Relaxed crystal structures

Rb2CoSe2 (Ibam), relaxed in r2SCAN:
{"group": "Ibam", "cell": {"a": 7.171, "b": 13.695, "c": 6.475}, "sites": [["Rb", "8j", 0.1681, 0.3541, 0], ["Co", "4a", 0, 0, 0.25], ["Se", "8j", 0.1767, 0.0982, 0]]}

Na2CrS2 (Ibam), relaxed in r2SCAN:
{"group": "Ibam", "cell": {"a": 6.813, "b": 10.602, "c": 5.885}, "sites": [["Na", "8j", 0.1345, 0.3532, 0], ["Cr", "4a", 0, 0, 0.25], ["S", "8j", 0.2256, 0.0997, 0]]}

Ca2MnAs2 (Ibam), relaxed in r2SCAN:
{"group": "Ibam", "cell": {"a": 6.598, "b": 12.14, "c": 6}, "sites": [["Ca", "8j", 0.1793, 0.3585, 0], ["Mn", "4a", 0, 0, 0.25], ["As", "8j", 0.2261, 0.1147, 0]]}

Ca2MnAs2 (Cmc21), relaxed in r2SCAN:
{"group": "Cmc2_1", "cell": {"a": 4.225, "b": 15.914, "c": 7.262}, "sites": [["Ca", "4a", 0, 0.2963, 0.51], ["Ca", "4a", 0, 0.4657, 0.1721], ["Mn", "4a", 0, 0.0942, 0.3228], ["As", "4a", 0, 0.0612, -0.0327], ["As", "4a", 0, 0.3281, -0.0885]]}
